Relaxed structures from a DFT study of these cases:
- an O vacancy with added N near the interface of amorphous Al2O3 on amorphous InGaZnO4
- an O vacancy near the interface of amorphous Al2O3 on amorphous InGaZnO4

They can include metastable forms and reference structures, such as a clean host or a free molecule. Learned potentials proposed many of the starting structures, and made any amorphous part.

A periodic cell (Al52Ga20In20NO157Zn20, charge +4, net moment 1 μB), relaxed in HSE06:
270
Lattice="11 0 0 0 11 0 0 0 25.6374" pbc="T T T"
In 2.358 3.565 0.128
Ga 8.424 3.619 0.112
O 0.229 10.017 0.15
O 7.421 9.089 0.326
Zn 3.602 0.651 0.667
Zn 6.502 10.701 0.768
N 4.396 5.802 0.881
O 8.177 5.25 1.137
O 1.462 7.933 1.108
In 3.527 7.942 1.09
In 9.378 9.025 1.081
O 5.915 3.16 1.232
Ga 6.334 5.007 1.24
In 0.266 6.274 1.31
O 9.096 2.704 1.548
O 3.528 5.147 1.458
O 3.022 2.265 1.626
Zn 10.979 2.897 1.609
O 3.309 9.973 1.614
O 0.379 0.96 1.67
Zn 1.411 10.045 1.791
O 5.554 0.28 2.284
O 0.651 4.514 2.311
O 9.753 7.413 2.49
O 8.785 10.435 2.541
Ga 5.847 2.03 2.628
O 6.278 5.651 3.014
O 4.373 7.826 2.977
Ga 10.317 0.31 3.052
Zn 8.487 5.851 3.052
Ga 2.861 2.059 3.437
Zn 8.809 2.852 3.459
O 0.407 9.76 3.481
O 1.179 6.757 3.584
In 4.311 9.981 3.557
O 7.173 1.917 3.874
O 4.624 2.651 3.893
Ga 10.838 7.988 3.924
Ga 1.281 4.883 4.019
O 2.858 0.372 4.105
Zn 4.969 4.682 4.126
O 9.218 4.519 4.272
Zn 2.981 7.143 4.276
In 6.08 7.42 4.335
O 10.031 1.514 4.351
O 1.659 3.017 4.377
O 6.137 9.47 4.398
In 7.597 10.933 4.502
O 3.167 5.21 4.581
O 7.957 6.935 5.011
Zn 1.608 10.181 5.038
O 3.075 8.87 5.144
Ga 5.669 2.337 5.562
Zn 0.04 2.683 5.602
O 6.145 4.138 5.595
O 10.687 8.055 5.701
O 8.94 10.162 5.849
O 0.751 4.853 5.859
In 8.217 5.003 5.972
O 6.523 0.842 6.136
O 5.07 6.841 6.09
In 2.674 3.961 6.327
O 4.056 2.253 6.57
Zn 0.243 6.478 6.697
In 8.722 8.226 6.653
O 0.987 10.649 6.824
In 3.954 8.318 6.978
O 9.667 2.415 7.128
O 1.387 2.465 7.125
In 9.909 0.305 7.268
Zn 2.698 0.862 7.279
Zn 5.605 5.37 7.367
O 9.369 6.28 7.373
O 1.825 7.544 7.552
O 4.067 10.342 7.692
O 7.419 4.405 7.796
O 6.955 8.785 7.753
O 3.914 4.521 7.931
Ga 0.94 9.135 7.897
In 6.266 10.815 7.932
Ga 4.359 2.772 8.436
O 10.18 8.943 8.426
In 8.007 2.536 8.54
O 8.281 0.337 8.613
O 5.968 1.889 8.704
In 0.167 3.021 8.726
Zn 8.52 5.522 9.017
O 4.181 8.013 9.086
O 3.1 1.575 9.218
O 10.81 0.977 9.328
O 5.981 6.014 9.303
Zn 2.24 7.186 9.444
O 1.919 9.656 9.426
O 9.434 3.835 9.627
In 6.369 8.055 9.604
Ga 3.806 9.77 9.604
Zn 1.518 0.422 10.003
O 1.558 3.949 9.955
Ga 9.982 7.998 10.04
O 5.616 10.188 10.003
O 8.326 7.119 10.199
O 0.417 6.894 10.293
O 4.545 3.438 10.377
Ga 4.741 5.268 10.391
In 9.249 0.271 10.577
Zn 5.903 1.787 10.667
O 7.869 1.85 10.725
Ga 2.784 2.815 10.783
O 3.146 6.24 10.854
O 9.745 9.393 11.277
In 1.096 5.323 11.533
O 1.994 1.372 11.573
In 9.119 3.142 11.704
O 3.491 9.329 11.676
Zn 7.551 6.434 11.997
Ga 4.248 7.45 11.992
O 5.365 5.861 12.076
O 5.963 8.339 12.053
Zn 5.28 10.281 12.162
O 5.211 1.194 12.303
O 10.908 3.767 12.299
O 2.917 4.037 12.405
O 10.047 1.072 12.506
O 8.028 4.681 12.465
Ga 0.859 1.247 12.965
Ga 9.846 8.926 13.073
Ga 2.356 9.169 13.231
O 8.35 7.784 13.277
O 0.6 8.282 13.31
Zn 4.381 4.834 13.486
O 3.255 7.441 13.494
O 0.845 5.58 13.622
Ga 5.966 1.979 13.737
O 7.824 2.226 13.806
Ga 6.727 8.451 13.849
O 1.512 10.749 13.82
O 5.863 3.779 14.061
Al 0.08 4.049 14.096
Al 7.712 4.1 14.102
O 6.343 10.217 14.074
O 0.925 2.482 14.275
O 9.557 10.001 14.535
Al 0.741 7.015 14.554
In 9.283 1.091 14.789
O 9.432 3.944 14.826
O 7.418 5.602 15.085
O 3.132 9.296 15.062
O 4.118 5.73 15.304
Al 3.641 7.565 15.319
O 5.75 7.638 15.274
O 5.343 1.448 15.42
O 10.248 7.259 15.456
Al 1.918 10.456 15.571
O 1.986 6.831 15.742
Al 6.212 10.934 15.685
O 3.065 3.431 15.78
Al 5.796 5.756 15.884
Al 8.716 6.493 15.947
Al 1.396 2.532 16.037
O 0.668 4.286 15.981
Al 9.866 8.981 15.97
Al 2.416 5.082 16.051
O 7.853 0.339 16.236
O 2.206 0.995 16.277
O 8.242 8.235 16.324
O 0.48 9.663 16.346
O 10.511 1.939 16.427
Al 4.604 2.804 16.387
Al 9.83 3.651 16.643
O 5.73 4.153 16.807
O 5.581 9.763 16.827
Al 6.577 8.235 16.944
O 8.102 2.897 17.213
O 8.992 5.23 17.177
O 3.952 7.693 17.263
O 6.648 6.412 17.421
Al 7.312 4.424 17.586
O 2.73 10.169 17.721
Al 7.917 1.241 17.751
O 2.411 5.255 17.825
Al 4.2 9.331 17.819
O 4.254 1.961 17.886
O 1.536 2.595 18.021
Al 2.62 1.053 18.1
Al 0.987 9.581 18.062
Al 2.745 6.896 18.307
O 10.38 3.617 18.501
O 1.337 7.908 18.547
O 6.496 0.626 18.635
Al 10.91 1.843 18.626
O 10.216 9.127 18.579
O 9.338 0.912 18.744
O 6.818 8.53 18.719
O 0.86 0.22 18.82
Al 1.237 4.279 18.758
Al 7.276 6.82 19.14
O 7.51 4.753 19.329
Al 9.467 5.03 19.341
O 9.022 6.816 19.305
Al 5.075 1.551 19.405
Al 10.711 7.496 19.35
O 0.252 5.683 19.494
O 4.611 9.38 19.614
Al 9.536 10.385 19.606
Al 6.423 10.033 19.716
O 3.358 0.889 19.86
O 3.598 6.734 19.853
O 2.203 4.119 20.298
O 0.513 1.97 20.425
O 5.912 2.874 20.404
O 6.048 6.437 20.377
O 8.028 10.24 20.433
Al 1.001 0.23 20.694
Al 6.183 4.68 20.743
Al 4.921 7.807 20.681
O 5.609 0.378 20.87
O 2.097 9.757 20.851
Al 3.771 10.484 20.911
Al 3.068 5.5 21
O 9.607 4.751 21.105
O 0.025 7.662 21.069
O 10.441 10.461 21.074
Al 1.439 3.003 21.449
O 6.279 8.797 21.477
Al 6.593 1.716 21.63
Al 0.137 5.813 21.575
O 4.478 4.698 21.795
Al 1.647 8.193 21.751
O 1.885 6.366 21.931
O 3.727 8.189 21.999
Al 7.701 9.628 22.027
O 8.233 2.272 22.166
O 7.12 4.795 22.298
Al 8.721 3.986 22.371
O 1.037 0.467 22.517
O 2.781 2.405 22.464
O 0.641 4.082 22.515
O 3.871 10.896 22.735
Al 10.649 10.275 22.836
Al 4.213 3.306 22.867
O 7.191 0.12 22.997
O 9.096 9.102 22.994
O 5.564 2.134 23.053
O 10.422 6.104 23.219
Al 2.495 0.843 23.283
O 0.767 8.873 23.289
Al 5.425 0.157 23.592
Al 4.244 8.242 23.636
Al 8.44 1.305 23.684
Al 6.664 5.728 23.723
Al 9.579 7.512 23.71
O 7.874 7.028 24.018
O 9.966 0.53 24.083
O 9.3 3.947 24.094
Al 0.013 4.54 24.068
O 5.438 6.975 24.152
O 5.506 9.426 24.158
O 4.097 3.419 24.63
Al 6.716 8.223 24.616
O 2.919 8.304 24.757
O 6.535 4.479 24.939
O 2.145 0.729 24.966
O 7.561 2.066 24.99
Al 1.055 8.544 25.03
Al 5.796 2.688 25.052
O 5.278 0.861 25.244
O 0.457 2.719 25.251
O 1.096 5.226 25.297
O 10.322 7.693 25.329
Al 0.363 0.86 25.388

A periodic cell (Al52Ga20In20O158Zn20), relaxed in r2SCAN:
270
Lattice="11 0 0 0 11 0 0 0 25.6374" pbc="T T T"
Ga 8.337 3.555 0.183
O 0.25 9.822 0.188
O 7.477 9.333 0.321
In 2.527 3.857 0.4
O 5.615 6.927 0.624
Zn 6.843 0.143 0.715
Zn 3.536 0.516 0.716
Ga 6.413 5.283 1.123
In 10.805 6.094 1.09
In 9.383 9.037 1.071
O 5.873 3.316 1.18
O 8.376 5.257 1.155
In 3.485 7.308 1.214
O 1.306 7.655 1.163
O 9.126 2.633 1.561
Zn 0.041 2.756 1.599
O 3.334 9.776 1.605
O 0.39 0.851 1.673
O 3.016 2.192 1.65
Zn 1.46 9.617 1.803
O 3.129 5.252 1.852
O 0.443 4.486 2.209
O 5.757 0.344 2.338
O 9.691 7.412 2.529
O 8.793 10.544 2.451
Ga 5.838 2.17 2.575
O 6.411 5.601 2.998
Ga 10.375 0.234 3.084
O 4.277 7.683 3.136
Zn 8.495 5.819 3.194
Ga 1.889 4.97 3.315
Ga 2.856 2.077 3.481
Zn 8.914 2.899 3.456
O 0.413 9.653 3.471
In 4.254 9.896 3.494
O 7.225 2.097 3.78
O 4.623 2.718 3.886
O 1.204 6.635 3.853
Zn 5.031 4.718 4.047
Ga 10.845 7.861 3.95
O 2.869 0.406 4.161
O 1.689 3.287 4.235
In 7.405 10.951 4.151
In 6.045 7.355 4.34
O 10.199 1.503 4.387
O 9.427 4.489 4.409
O 6.06 9.409 4.375
Zn 2.956 7.161 4.526
O 3.303 5.248 4.716
O 7.959 6.885 5.001
Zn 1.574 10.198 5.032
O 3.024 8.938 5.181
Zn 0.033 3.336 5.437
Ga 5.725 2.459 5.531
O 8.838 10.156 5.474
O 6.245 4.239 5.559
O 10.653 8.053 5.731
O 6.521 0.88 5.893
In 8.304 4.986 6.088
O 5.073 6.931 6.177
In 9.863 0.709 6.439
In 2.724 4.063 6.411
O 4.175 2.403 6.592
In 8.687 8.322 6.574
O 0.768 10.722 6.686
O 0.762 4.802 6.788
O 9.634 2.8 6.864
Zn 0.272 6.608 6.883
Zn 2.805 0.961 7.041
O 1.478 2.365 6.955
In 3.905 8.397 7.027
Zn 5.632 5.464 7.397
O 9.311 6.426 7.45
O 4.152 10.492 7.362
O 1.771 7.81 7.653
In 6.382 10.909 7.696
O 7.039 8.896 7.796
O 7.367 4.495 7.886
O 4 4.567 8.034
Ga 0.83 9.399 7.956
O 8.475 0.504 8.074
In 8.137 2.619 8.495
Ga 4.454 2.792 8.541
In 0.303 3.326 8.507
O 6.111 1.934 8.623
O 10.12 9.123 8.645
O 3.356 1.29 9.146
Zn 8.487 5.6 9.079
O 4.179 8.445 9.124
O 5.91 6.229 9.271
Ga 3.86 10.349 9.287
O 10.885 1.341 9.375
O 1.934 9.932 9.389
O 9.484 3.915 9.569
Zn 2.264 7.71 9.622
In 6.319 8.248 9.681
O 5.705 10.479 9.845
In 9.424 0.004 9.92
O 1.729 3.923 9.932
Zn 1.568 0.777 9.982
Ga 9.986 7.969 10.151
Ga 4.707 5.342 10.325
O 8.312 7.153 10.269
O 4.604 3.475 10.375
O 0.503 7.007 10.39
O 8.095 1.56 10.546
Zn 6.137 1.367 10.556
O 3.212 6.462 10.76
Ga 2.911 3.031 11.118
O 9.772 9.458 11.297
In 1.282 5.376 11.541
In 9.265 2.922 11.584
O 2.178 1.443 11.666
O 3.415 9.397 11.828
O 5.457 5.972 12.012
Zn 7.536 6.302 11.978
Ga 4.249 7.553 11.974
O 5.922 8.528 11.955
O 0.002 3.759 12.149
O 5.249 1.269 12.236
O 8.163 4.548 12.368
Zn 5.045 10.373 12.356
O 2.877 4.255 12.471
O 10.155 1.181 12.749
Ga 0.983 1.33 13.041
Ga 9.819 8.968 13.08
O 8.33 7.772 13.212
Ga 2.304 9.157 13.304
Zn 4.365 4.916 13.402
O 0.568 8.296 13.408
O 3.272 7.383 13.501
Ga 5.946 2.074 13.695
O 0.684 5.607 13.663
O 7.794 2.217 13.822
Ga 6.717 8.467 13.758
Al 0.039 4.016 13.898
O 1.531 10.793 13.898
O 5.894 3.884 13.995
Al 7.791 4.077 14.031
O 6.272 10.217 14.054
O 1.024 2.626 14.332
Al 0.688 7 14.64
O 9.508 9.955 14.576
In 9.319 1.079 14.756
O 9.507 3.891 14.82
O 7.492 5.595 15.016
O 3.114 9.258 15.1
O 5.754 7.63 15.202
O 4.145 5.717 15.33
Al 3.666 7.534 15.313
O 5.325 1.466 15.371
O 10.235 7.247 15.593
Al 1.94 10.46 15.631
Al 6.198 10.946 15.658
O 3.078 3.417 15.845
Al 5.85 5.694 15.795
O 2 6.795 15.761
Al 8.677 6.489 16.028
Al 9.841 8.986 16.041
Al 1.405 2.537 16.096
Al 2.5 5.075 16.108
O 7.842 0.293 16.22
O 2.248 1.008 16.306
O 8.206 8.244 16.345
O 10.537 1.88 16.406
Al 4.603 2.768 16.408
O 0.716 4.271 16.384
O 0.476 9.68 16.371
Al 9.855 3.581 16.659
O 5.757 4.106 16.755
O 5.544 9.77 16.79
Al 6.526 8.229 16.913
O 8.081 2.794 17.212
O 8.932 5.14 17.183
O 6.65 6.405 17.347
O 3.989 7.69 17.295
Al 7.295 4.31 17.592
O 2.74 10.173 17.723
Al 7.918 1.142 17.762
O 4.3 1.925 17.915
O 2.611 5.231 17.881
Al 4.212 9.331 17.853
Al 2.641 1.043 18.147
O 1.535 2.527 18.109
Al 0.991 9.576 18.081
Al 2.766 6.899 18.335
O 10.284 3.472 18.515
Al 1.134 4.317 18.474
O 10.186 9.072 18.549
O 1.382 7.941 18.555
O 6.5 0.528 18.655
Al 10.893 1.781 18.712
O 6.764 8.515 18.704
O 9.326 0.794 18.77
O 0.857 0.174 18.872
O 0.101 5.735 18.854
Al 7.207 6.79 19.118
Al 9.456 5.02 19.218
O 7.451 4.737 19.302
Al 10.697 7.417 19.256
Al 5.119 1.498 19.444
O 8.939 6.815 19.351
O 4.578 9.353 19.655
Al 9.484 10.269 19.655
Al 6.4 9.973 19.787
O 3.381 0.868 19.891
O 3.453 6.774 19.968
O 1.85 4.238 20.28
O 5.949 6.406 20.328
O 5.961 2.825 20.391
O 0.426 1.865 20.508
O 8.002 10.135 20.531
Al 6.148 4.639 20.72
Al 0.952 0.151 20.754
Al 4.839 7.756 20.78
O 5.626 0.369 20.915
O 9.761 4.644 20.944
O 2.073 9.733 20.86
Al 2.929 5.448 21.003
O 0.125 7.443 20.982
Al 3.754 10.451 20.956
O 10.434 10.303 21.104
Al 1.308 3.01 21.429
O 6.181 8.773 21.516
O 4.359 4.548 21.591
Al 6.541 1.744 21.738
Al 0.054 5.746 21.794
Al 1.677 8.118 21.761
O 3.6 8.239 22.049
O 1.837 6.241 22.145
Al 7.605 9.552 22.142
O 7.187 4.808 22.22
O 8.211 2.255 22.261
Al 8.86 4.121 22.398
O 2.676 2.413 22.483
O 0.997 0.371 22.582
O 0.47 3.97 22.614
O 3.89 10.908 22.763
Al 4.114 3.356 22.879
Al 10.619 10.132 22.883
O 9.778 5.929 23.047
O 9.051 8.99 23
O 7.077 0.022 23.147
O 5.576 2.372 23.102
Al 2.472 0.812 23.313
O 0.776 8.751 23.297
O 5.025 6.405 23.528
Al 6.551 5.673 23.633
Al 4.105 7.839 23.669
Al 8.431 1.282 23.761
Al 9.226 7.386 23.764
Al 5.343 10.776 23.78
O 9.93 0.395 24.16
O 9.316 3.601 24.184
O 7.536 7.066 24.223
Al 0.079 3.859 24.285
O 5.308 9.065 24.319
O 4.038 3.502 24.657
O 6.684 4.422 24.902
O 2.824 7.87 24.852
O 2.158 0.463 24.973
Al 5.72 2.696 24.996
Al 1.044 8.294 25.034
O 5.17 0.817 25.227
O 7.485 1.853 25.174
O 0.925 5.088 25.204
Al 6.476 8.086 25.236
O 0.603 2.493 25.274
O 10.185 7.571 25.257
Al 0.422 0.652 25.444
